Relaxed structures: Fm-3m NaF(100) on Fm-3m Mg2Sn(110)

6 cells of NaF(100) on 2 of Mg2Sn(110), with [011] along [001]; the film is strained by +4.8% and −1.2% in the plane and −0.4% along its normal. The learned potential PET-MAD placed the film on the substrate, for up to three pairs of terminations. DFT then relaxed up to 6 Å on each side of the interface, with the rest of the substrate held and the rest of the film rigid, and the same atoms of each slab alone.

The interface (48 F, 40 Mg, 48 Na and 20 Sn atoms), relaxed in r2SCAN+rVV10:
156
Lattice="0 6.7374 0 -9.5282 0 0 0 0 53.76" pbc="T T F"
Sn -7.144 3.37 6.762
Sn -2.38 3.37 6.762
Mg -9.525 1.825 7.046
Mg -4.761 1.825 7.046
Mg -9.525 4.908 7.048
Mg -4.761 4.908 7.048
Mg -7.146 1.732 9.23
Mg -2.381 1.732 9.23
Mg -7.143 5.004 9.227
Mg -2.379 5.004 9.227
Sn -4.766 0 9.257
Sn -0.001 0 9.257
Mg -4.764 1.684 11.653
Mg 0 1.684 11.653
Sn -7.146 3.369 11.653
Sn -2.382 3.369 11.653
Mg -4.764 5.053 11.653
Mg 0 5.053 11.653
Sn -4.764 0 14.035
Sn 0 0 14.035
Mg -7.146 1.684 14.035
Mg -2.382 1.684 14.035
Mg -7.146 5.053 14.035
Mg -2.382 5.053 14.035
Mg -4.764 1.684 16.417
Mg 0 1.684 16.417
Sn -7.146 3.369 16.417
Sn -2.382 3.369 16.417
Mg -4.764 5.053 16.417
Mg 0 5.053 16.417
Sn -4.764 0 18.799
Sn 0 0 18.799
Mg -7.146 1.684 18.799
Mg -2.382 1.684 18.799
Mg -7.146 5.053 18.799
Mg -2.382 5.053 18.799
Mg -4.764 1.684 21.181
Mg 0 1.684 21.181
Sn -7.146 3.369 21.181
Sn -2.382 3.369 21.181
Mg -4.764 5.053 21.181
Mg 0 5.053 21.181
Sn -4.764 0 23.563
Sn 0 0 23.563
Mg -7.146 1.684 23.563
Mg -2.382 1.684 23.563
Mg -7.146 5.053 23.563
Mg -2.382 5.053 23.563
Mg 0 4.959 25.84
Mg 0 1.638 25.928
Mg -4.764 5.045 25.921
Mg -4.764 1.63 25.972
Sn -7.132 3.291 26.01
Sn -2.396 3.291 26.01
Mg -7.114 5.281 27.996
Mg -2.413 5.281 27.996
Sn 0.001 6.622 28.134
Sn -4.763 0.046 28.324
Mg -7.297 1.621 28.529
Mg -2.23 1.621 28.529
F -7.686 1.997 30.444
F -1.84 1.996 30.445
Na -9.527 3.572 30.808
Na 0.001 6.619 31.083
Na -6.241 0.038 31.183
Na -3.285 0.038 31.183
Na -6.239 3.52 31.23
Na -3.287 3.52 31.23
F -7.872 5.099 31.252
F -1.654 5.099 31.252
F -4.763 1.814 31.419
F -4.763 5.119 31.458
F -9.527 3.364 33.336
F -9.527 0.128 33.352
Na -7.938 5.096 33.449
Na -1.587 5.096 33.449
F -6.395 0.09 33.499
F -3.13 0.09 33.499
Na -7.922 1.764 33.477
Na -1.603 1.764 33.477
F -6.381 3.412 33.531
F -3.144 3.412 33.531
Na -4.763 1.748 33.559
Na -4.763 5.12 33.582
Na -9.527 0.056 35.722
F -7.954 1.737 35.745
F -1.571 1.737 35.745
Na -9.527 3.416 35.721
F -7.959 5.104 35.731
F -1.566 5.104 35.731
Na -6.365 0.054 35.763
Na -3.16 0.054 35.763
F -4.763 1.732 35.788
Na -6.359 3.419 35.773
Na -3.166 3.419 35.773
F -4.762 5.11 35.791
F -9.527 0.051 38.03
F -6.35 0.051 38.03
F -3.174 0.051 38.03
Na -7.938 1.735 38.03
Na -4.762 1.735 38.03
Na -1.586 1.735 38.03
F -9.527 3.42 38.03
F -6.35 3.42 38.03
F -3.174 3.42 38.03
Na -7.938 5.104 38.03
Na -4.762 5.104 38.03
Na -1.586 5.104 38.03
Na -9.527 0.051 40.293
Na -6.35 0.051 40.293
Na -3.174 0.051 40.293
F -7.938 1.735 40.293
F -4.762 1.735 40.293
F -1.586 1.735 40.293
Na -9.527 3.42 40.293
Na -6.35 3.42 40.293
Na -3.174 3.42 40.293
F -7.938 5.104 40.293
F -4.762 5.104 40.293
F -1.586 5.104 40.293
F -9.527 0.051 42.556
F -6.35 0.051 42.556
F -3.174 0.051 42.556
Na -7.938 1.735 42.556
Na -4.762 1.735 42.556
Na -1.586 1.735 42.556
F -9.527 3.42 42.556
F -6.35 3.42 42.556
F -3.174 3.42 42.556
Na -7.938 5.104 42.556
Na -4.762 5.104 42.556
Na -1.586 5.104 42.556
Na -9.52 0.053 44.835
Na -6.344 0.053 44.835
Na -3.168 0.053 44.835
F -7.931 1.738 44.831
F -4.755 1.738 44.831
F -1.579 1.738 44.831
Na -9.52 3.422 44.835
Na -6.344 3.422 44.835
Na -3.168 3.422 44.835
F -7.931 5.106 44.831
F -4.755 5.106 44.831
F -1.579 5.106 44.831
F -9.525 0.049 47.129
F -6.349 0.049 47.129
F -3.173 0.049 47.129
Na -7.938 1.732 47.096
Na -4.762 1.732 47.096
Na -1.586 1.732 47.096
F -9.525 3.417 47.129
F -6.349 3.417 47.129
F -3.173 3.417 47.129
Na -7.938 5.101 47.096
Na -4.762 5.101 47.096
Na -1.586 5.101 47.096

The strained slab of Fm-3m NaF(100) alone (48 F and 48 Na atoms), relaxed in r2SCAN+rVV10:
96
Lattice="0 6.7374 0 -9.5282 0 0 0 0 30.24" pbc="T T F"
F -7.934 1.681 7.161
F -4.758 1.681 7.162
F -1.582 1.68 7.162
Na -9.523 3.365 7.179
Na -6.344 3.365 7.179
Na -3.173 3.365 7.179
F -7.934 5.05 7.161
F -4.758 5.049 7.162
F -1.582 5.049 7.161
Na -9.523 6.734 7.179
Na -6.348 6.733 7.178
Na -3.169 6.733 7.178
Na -7.936 1.681 9.442
Na -4.759 1.68 9.445
Na -1.582 1.681 9.442
F -9.522 3.366 9.446
F -6.346 3.366 9.447
F -3.17 3.366 9.447
Na -7.936 5.05 9.443
Na -4.759 5.051 9.445
Na -1.583 5.05 9.442
F -9.523 6.735 9.446
F -6.347 6.735 9.447
F -3.17 6.735 9.447
F -7.935 1.683 11.721
F -4.758 1.683 11.722
F -1.582 1.683 11.721
Na -9.523 3.367 11.722
Na -6.347 3.367 11.722
Na -3.171 3.367 11.722
F -7.935 5.052 11.721
F -4.758 5.052 11.722
F -1.582 5.052 11.721
Na -9.523 6.736 11.722
Na -6.348 6.736 11.722
Na -3.171 6.736 11.722
F -9.522 0 13.997
F -6.346 0 13.997
F -3.17 0 13.997
Na -7.934 1.684 13.997
Na -4.758 1.684 13.997
Na -1.582 1.684 13.997
F -9.522 3.369 13.997
F -6.346 3.369 13.997
F -3.17 3.369 13.997
Na -7.934 5.053 13.997
Na -4.758 5.053 13.997
Na -1.582 5.053 13.997
Na -9.522 0 16.26
Na -6.346 0 16.26
Na -3.17 0 16.26
F -7.934 1.684 16.26
F -4.758 1.684 16.26
F -1.582 1.684 16.26
Na -9.522 3.369 16.26
Na -6.346 3.369 16.26
Na -3.17 3.369 16.26
F -7.934 5.053 16.26
F -4.758 5.053 16.26
F -1.582 5.053 16.26
F -9.522 0 18.523
F -6.346 0 18.523
F -3.17 0 18.523
Na -7.934 1.684 18.523
Na -4.758 1.684 18.523
Na -1.582 1.684 18.523
F -9.522 3.369 18.523
F -6.346 3.369 18.523
F -3.17 3.369 18.523
Na -7.934 5.053 18.523
Na -4.758 5.053 18.523
Na -1.582 5.053 18.523
Na -9.516 0.003 20.802
Na -6.34 0.003 20.802
Na -3.163 0.003 20.802
F -7.927 1.687 20.798
F -4.751 1.687 20.798
F -1.575 1.687 20.798
Na -9.516 3.371 20.802
Na -6.34 3.371 20.802
Na -3.163 3.371 20.802
F -7.927 5.056 20.798
F -4.751 5.056 20.798
F -1.575 5.056 20.798
Na -7.934 1.681 23.063
Na -4.758 1.681 23.063
Na -1.582 1.681 23.063
F -9.521 3.366 23.095
F -6.345 3.366 23.095
F -3.168 3.366 23.095
Na -7.934 5.05 23.063
Na -4.758 5.05 23.063
Na -1.582 5.05 23.063
F -9.521 6.735 23.095
F -6.345 6.735 23.095
F -3.168 6.735 23.095
